Relaxed crystal structures

Sc5Sb4Se (Immm), relaxed in r2SCAN:
{"group": "Immm", "cell": {"a": 4.092, "b": 5.813, "c": 20.551}, "sites": [["Sc", "2a", 0, 0, 0], ["Sc", "4i", 0, 0, 0.201], ["Sc", "4i", 0, 0, 0.4043], ["Sb", "4j", 0.5, 0, 0.0994], ["Sb", "4j", 0.5, 0, 0.303], ["Se", "2d", 0.5, 0, 0.5]]}

Sc4SeS4 (C2/m), relaxed in r2SCAN:
{"group": "C2/m", "cell": {"a": 12.427, "b": 3.713, "c": 9.165, "beta": 120.16}, "sites": [["Sc", "4i", 0.2096, 0, 0.3132], ["Sc", "4i", 0.3987, 0, 0.1138], ["Se", "2a", 0, 0, 0], ["S", "4i", 0.2038, 0, 0.8034], ["S", "4i", 0.3958, 0, 0.6058]]}

Sc4SeS4 (I4/m), relaxed in r2SCAN:
{"group": "I4/m", "cell": {"a": 8.326, "c": 5.176}, "sites": [["Sc", "8h", 0.1984, 0.3936, 0], ["Se", "2b", 0, 0, 0.5], ["S", "8h", 0.3068, 0.1015, 0]]}

Sc4S5 (I4/m), relaxed in r2SCAN:
{"group": "I4/m", "cell": {"a": 8.199, "c": 5.18}, "sites": [["Sc", "8h", 0.2051, 0.3974, 0], ["S", "2b", 0, 0, 0.5], ["S", "8h", 0.303, 0.0987, 0]]}

Sc5MgAl3 (P63/mcm), relaxed in r2SCAN:
{"group": "P6_3/mcm", "cell": {"a": 8.474, "c": 6.066}, "sites": [["Sc", "4d", "1/3", "2/3", 0], ["Sc", "6g", 0.3166, 0, 0.25], ["Mg", "2b", 0, 0, 0], ["Al", "6g", 0.6508, 0, 0.25]]}

Sc5Sb4Se (R-3m), relaxed in r2SCAN:
{"group": "R-3m", "cell": {"a": 4.099, "c": 50.342}, "sites": [["Se", "3a", 0, 0, 0], ["Sc", "6c", 0, 0, 0.0986], ["Sb", "6c", 0, 0, 0.2008], ["Sc", "6c", 0, 0, 0.3025], ["Sb", "6c", 0, 0, 0.3976], ["Sc", "3b", 0, 0, 0.5]]}
